Relaxed point defects in NH4F (P63mc)

Each is one defect in a periodic cell, named by the atoms that it adds and removes. Nearby atoms may have rearranged, and its site needn't be the most stable one. Unless it was free, the lattice is the bulk crystal's, which may come from another functional.

C in place of one N atom (CF16H64N15, charge -1), relaxed in r2SCAN+rVV10:
96
Lattice="0 -7.6557 -7.1236 0 -7.6557 7.1236 -8.8401 0 -7.1236" pbc="T T T"
H -7.987 -9.718 -11.121
H -6.624 -7.369 -11.022
H -7.499 -5.889 -10.875
N -8.839 -10.186 -10.747
N -6.604 -6.4 -10.643
H -8.838 -10.066 -9.697
H -6.544 -6.431 -9.604
F -8.839 -9.643 -8.212
F -2.68 -6.669 -8.213
F -4.441 -10.24 -8.028
F -6.632 -6.343 -7.951
H -7.941 -13.27 -7.472
H -3.069 -9.531 -7.451
H -5.774 -9.425 -7.495
H -7.491 -9.286 -7.542
H -2.342 -8.012 -7.535
H -3.651 -5.682 -7.521
H -7.985 -5.586 -7.487
H -7.474 -1.776 -7.466
H -6.536 -7.9 -7.434
H -5.33 -5.539 -7.419
C -8.834 -12.753 -7.115
N -2.245 -8.982 -7.13
N -6.597 -8.897 -7.138
N -8.839 -5.093 -7.14
N -4.433 -5.1 -7.116
H -6.62 -8.946 -6.098
H -2.239 -8.94 -6.089
H -4.386 -5.092 -6.077
H -6.603 -1.283 -6.09
H -8.831 -12.735 -6.024
F -6.624 -8.95 -4.451
F -4.437 -12.731 -4.432
F -2.242 -8.937 -4.444
F -4.406 -5.073 -4.432
F -6.6 -1.279 -4.447
H -3.057 -13.536 -3.991
H -0.851 -9.718 -3.996
H -6.629 -7.358 -4.001
H -5.782 -5.879 -3.993
H -5.781 -13.542 -3.897
H -4.43 -11.189 -3.916
H -7.986 -9.72 -3.912
H -5.283 -9.71 -3.914
H -3.575 -9.709 -3.916
H -2.219 -7.369 -3.897
H -7.487 -5.886 -3.897
H -3.061 -5.887 -3.895
H -8.839 -3.536 -3.893
H -4.411 -3.532 -3.917
H -5.265 -2.052 -3.917
H -3.557 -2.053 -3.914
H -1.343 -5.89 -3.75
F -0.002 -5.107 -3.807
N -4.428 -10.203 -3.57
N -6.615 -6.387 -3.626
N -4.412 -2.546 -3.571
N -2.238 -6.4 -3.518
H -2.322 -14.105 -2.574
H -6.515 -6.45 -2.575
H -4.424 -10.207 -2.525
H -2.297 -6.432 -2.478
H -4.417 -2.55 -2.525
F -6.15 -6.673 -1.093
F -4.4 -10.241 -0.903
F -2.207 -6.344 -0.826
F -0.002 -2.535 -0.841
H -4.385 -11.78 -0.354
H 0 -11.73 -0.373
H -3.066 -9.426 -0.371
H -1.348 -9.288 -0.418
H -6.497 -8.013 -0.414
H -5.183 -5.682 -0.397
H -0.852 -5.587 -0.363
H -4.452 -4.124 -0.354
H 0.001 -4.11 -0.364
H -0.883 -13.277 -0.346
H -5.772 -9.533 -0.328
H -2.302 -7.901 -0.31
H -3.506 -5.538 -0.294
H -1.367 -1.777 -0.341
N -6.596 -8.983 -0.007
N -2.242 -8.899 -0.014
N -4.403 -5.099 0.008
H -2.22 -8.948 1.026
H -4.453 -5.091 1.047
H 0.001 -5.094 1.027
F -2.217 -8.952 2.672
F -0.001 -5.1 2.677
H -2.211 -7.359 3.124
H -0.852 -9.719 3.212
H -1.353 -5.887 3.225
H 0 -11.21 3.368
N -2.224 -6.387 3.499
N 0.001 -10.179 3.594
H 0.001 -10.103 4.634

C in place of one N atom (CF16H64N15, charge +1), loosely relaxed in r2SCAN+rVV10:
96
Lattice="0 -7.6557 -7.1236 0 -7.6557 7.1236 -8.8401 0 -7.1236" pbc="T T T"
H -7.485 -6.002 -11.151
H -6.645 -7.453 -11.054
H -8.075 -9.738 -11.004
N -6.656 -6.445 -10.744
H -6.677 -6.388 -9.69
H -7.26 -11.872 -8.65
H -8.675 -12.857 -8.077
F -6.53 -6.308 -8.094
F -4.35 -10.171 -7.95
F -8.834 -10.051 -8.008
C -7.651 -12.539 -7.879
H -7.503 -9.351 -7.545
H -5.776 -9.39 -7.496
H -3.003 -9.349 -7.464
H -6.588 -7.899 -7.507
H -7.914 -5.596 -7.475
H -5.177 -5.549 -7.488
H -8.798 -4.143 -7.505
H -7.558 -1.886 -7.505
H -2.042 -7.936 -7.251
N -6.628 -8.885 -7.175
H -3.478 -5.444 -7.234
N -2.123 -8.949 -7.062
N -8.783 -5.122 -7.142
N -4.397 -5.014 -7.04
H -7.542 -12.123 -6.891
H -1.184 -5.771 -6.297
H -6.659 -8.914 -6.135
H -8.818 -5.118 -6.1
H -6.749 -1.384 -6.052
H -2.159 -9.061 -6.019
H -4.527 -5.019 -6.001
F -0.621 -5.451 -5.404
F -6.759 -9.05 -4.458
F -2.332 -9.049 -4.407
F -4.61 -5.114 -4.365
F -6.682 -1.302 -4.444
F -4.408 -12.851 -4.341
H -8.109 -9.835 -4.069
H -6.755 -7.495 -4.064
H -1.672 -6.065 -4.138
H -5.788 -13.61 -3.954
H -7.626 -5.991 -4.037
H -5.903 -5.974 -4.036
H -5.383 -9.804 -3.864
H -3.674 -9.785 -3.863
H -0.94 -9.762 -3.856
H -2.466 -7.515 -3.87
H -3.322 -6.017 -3.864
H -4.471 -3.525 -3.858
H -5.312 -2.052 -3.865
H -3.609 -2.04 -3.88
H -4.507 -11.263 -3.797
H -0.067 -11.215 -3.827
H -3.072 -13.527 -3.675
N -6.759 -6.501 -3.721
N -2.436 -6.504 -3.597
N -4.526 -10.267 -3.492
N -0.074 -10.227 -3.506
N -4.454 -2.538 -3.523
H -6.755 -6.516 -2.698
H -2.282 -6.414 -2.566
H -4.43 -2.529 -2.478
H -4.522 -10.217 -2.449
H -0.058 -10.179 -2.45
H -2.122 -13.955 -2.324
F -0.007 -2.611 -1.038
F -2.167 -6.32 -0.928
F -4.477 -10.127 -0.794
F -6.809 -6.062 -0.824
H -0.786 -5.624 -0.382
H -4.408 -11.682 -0.266
H -5.833 -9.447 -0.322
H -3.038 -9.375 -0.302
H -1.317 -9.386 -0.313
H -6.797 -8.045 -0.279
H -2.18 -7.912 -0.333
H -3.352 -5.497 -0.275
H -1.302 -1.796 -0.345
H -5.034 -5.469 -0.236
H -4.22 -3.998 -0.225
F -1.805 -13.803 -0.125
N -6.737 -9.021 0.02
N -2.182 -8.887 0.032
N -4.196 -4.996 0.113
H -2.192 -8.859 1.071
H -4.215 -5.042 1.16
F -0.083 -5.154 2.705
F -2.252 -8.819 2.795
H -0.261 -11.211 2.921
H -0.986 -9.702 3.139
N -0.153 -10.304 3.384
H -2.213 -7.345 3.448
H -1.36 -5.861 3.353
N -2.194 -6.345 3.777
H -0.105 -10.401 4.427

C in place of one N atom (CF16H64N15, atomic moments summing to 0.6 μB), loosely relaxed in r2SCAN+rVV10:
96
Lattice="0 -7.6557 -7.1236 0 -7.6557 7.1236 -8.8401 0 -7.1236" pbc="T T T"
F -8.81 -5.113 -11.806
H -7.975 -9.719 -11.058
H -7.312 -6.007 -11.058
H -6.488 -7.47 -11
N -8.83 -10.187 -10.692
N -6.49 -6.472 -10.668
H -8.834 -10.103 -9.644
H -6.547 -6.428 -9.618
F -2.524 -6.588 -8.096
F -4.474 -10.232 -8.024
F -6.671 -6.309 -8.04
H -3.099 -9.537 -7.473
H -5.777 -9.38 -7.488
H -7.491 -9.283 -7.499
H -2.318 -8.031 -7.521
H -6.569 -7.866 -7.459
H -3.646 -5.666 -7.506
H -5.336 -5.536 -7.462
H -7.464 -1.814 -7.487
H -7.951 -13.283 -7.362
H -7.999 -5.568 -7.437
N -2.255 -9.015 -7.149
N -6.603 -8.853 -7.131
N -4.451 -5.1 -7.131
H -2.238 -8.992 -6.109
H -6.607 -8.878 -6.091
H -4.429 -5.102 -6.091
H -6.604 -1.34 -6.096
H -8.836 -12.755 -5.73
F -4.42 -12.77 -4.437
F -6.626 -8.925 -4.426
F -2.226 -8.939 -4.446
F -8.832 -5.088 -4.399
F -4.405 -5.121 -4.428
F -6.588 -1.293 -4.437
H -5.634 -13.619 -3.885
H -3.034 -13.541 -3.945
H -4.424 -11.207 -3.925
H -8.82 -11.03 -3.931
H -5.27 -9.724 -3.916
H -3.565 -9.733 -3.929
H -0.839 -9.713 -3.941
H -7.962 -9.585 -3.898
H -2.303 -7.454 -3.899
H -6.638 -7.347 -3.909
H -3.164 -5.951 -3.907
H -1.482 -5.987 -3.942
H -5.789 -5.877 -3.902
H -4.39 -3.561 -3.911
H -8.832 -3.533 -3.861
H -5.244 -2.087 -3.925
H -3.54 -2.08 -3.908
H -7.49 -5.872 -3.842
N -4.418 -10.223 -3.579
N -8.829 -10.078 -3.56
N -2.306 -6.457 -3.563
N -4.393 -2.576 -3.569
N -6.628 -6.374 -3.539
H -2.27 -14.088 -2.53
H -4.409 -10.225 -2.533
H -8.835 -10.123 -2.508
H -6.572 -6.416 -2.488
H -2.265 -6.419 -2.512
H -4.412 -2.572 -2.523
F -0.004 -9.824 -0.958
F -4.388 -10.23 -0.909
F -6.383 -6.56 -0.925
F -2.181 -6.306 -0.933
F -0.004 -2.566 -0.925
H -4.396 -11.775 -0.359
H -5.757 -9.525 -0.352
H -3.078 -9.379 -0.382
H -1.362 -9.285 -0.398
H -6.548 -8.022 -0.375
H -2.284 -7.867 -0.355
H -5.223 -5.667 -0.375
H -3.528 -5.542 -0.356
H -4.465 -4.123 -0.362
H -1.392 -1.819 -0.379
H -0.99 -13.258 -0.259
H -0.859 -5.565 -0.313
H -0.007 -4.094 -0.311
H -0.029 -11.642 -0.238
C -0.045 -12.728 -0.12
N -6.599 -9.009 -0.014
N -2.25 -8.855 -0.028
N -4.409 -5.105 -0.014
N -0.008 -5.076 0.043
H -2.24 -8.882 1.012
H -4.417 -5.107 1.026
H -0.006 -5.078 1.088
F -2.193 -8.942 2.674
H -0.855 -9.594 3.214
H -2.186 -7.358 3.172
H -1.331 -5.883 3.257
N -2.198 -6.386 3.546

C in place of one N atom (CF16H64N15, charge +3), loosely relaxed in r2SCAN+rVV10:
96
Lattice="0 -7.6557 -7.1236 0 -7.6557 7.1236 -8.8401 0 -7.1236" pbc="T T T"
H -7.404 -6.042 -11.304
H -6.603 -7.556 -11.204
H -7.856 -9.79 -11.024
N -6.648 -6.568 -10.852
N -8.737 -10.254 -10.677
H -6.816 -6.607 -9.813
H -8.699 -10.316 -9.661
N -4.91 -4.979 -8.473
H -5.788 -5.521 -8.263
F -6.938 -6.649 -8.215
H -4.141 -5.463 -8.014
F -8.803 -2.602 -8.014
F -4.367 -10.28 -7.932
F -2.38 -6.287 -7.714
H -8.133 -5.741 -7.554
H -6.742 -8.128 -7.528
H -7.556 -1.75 -7.461
H -7.414 -12.778 -7.448
H -5.649 -9.452 -7.368
H -2.18 -8.244 -7.411
H -3.008 -9.684 -7.332
H -7.278 -9.721 -7.186
N -2.138 -9.185 -7.02
N -6.545 -9.028 -7.026
F -7.972 -11.787 -6.927
C -1.855 -5.602 -6.612
H -6.675 -1.303 -6.065
H -2.093 -9.1 -5.981
H -6.502 -8.849 -5.993
H -1.26 -6.308 -6.038
F -2.944 -5.215 -5.88
H -4.368 -12.683 -5.8
H -8.298 -12.153 -5.784
F -8.618 -12.498 -4.831
F -8.809 -5.067 -4.462
F -6.532 -8.664 -4.385
F -6.543 -1.45 -4.438
F -1.989 -8.796 -4.343
F -4.423 -12.688 -4.07
H -5.76 -13.717 -3.921
H -2.998 -13.482 -3.86
H -4.361 -10.954 -3.871
H -8.685 -10.909 -3.935
H -5.168 -9.454 -3.937
H -3.453 -9.515 -3.887
H -6.616 -7.244 -3.865
H -7.545 -5.769 -3.936
H -5.858 -5.731 -3.883
H -8.796 -3.574 -3.943
H -4.22 -3.419 -3.871
H -0.735 -9.692 -3.843
H -7.891 -9.434 -3.831
H -2.666 -5.898 -3.834
H -5.195 -2.055 -3.844
H -3.472 -1.931 -3.797
H -1.916 -7.405 -3.734
N -4.335 -9.964 -3.566
H -1.047 -5.932 -3.576
N -8.732 -9.97 -3.523
N -6.676 -6.23 -3.539
N -4.308 -2.484 -3.475
N -1.925 -6.407 -3.352
H -2.018 -14.001 -2.607
H -8.751 -10.063 -2.477
H -4.378 -9.942 -2.522
H -6.705 -6.169 -2.512
H -4.733 -12.65 -2.374
H -4.332 -2.547 -2.426
H -2.107 -6.402 -2.299
H -4.902 -11.632 -1.031
F -4.532 -10.08 -0.873
F -2.374 -6.411 -0.814
F -6.917 -5.971 -0.711
H -5.852 -9.283 -0.383
H -0.012 -4.187 -0.41
H -1.565 -9.394 -0.251
H -2.375 -7.92 -0.26
H -0.972 -5.595 -0.312
H -1.273 -2.005 -0.274
H -3.253 -9.4 -0.244
H -6.814 -7.883 -0.239
H -3.577 -5.591 -0.098
H -4.371 -4.078 -0.109
N -6.727 -8.869 0.02
H -5.259 -5.499 -0.024
N -0.069 -5.161 -0.042
H -1.316 -12.396 0.129
N -2.387 -8.907 0.102
N -4.388 -5.051 0.286
H -0.001 -5.132 0.994
H -2.341 -8.901 1.152
F -2.193 -8.852 2.743
H -1.279 -5.835 3.106
H -2.154 -7.328 3.16
H -0.766 -9.507 3.269
N -2.115 -6.333 3.502
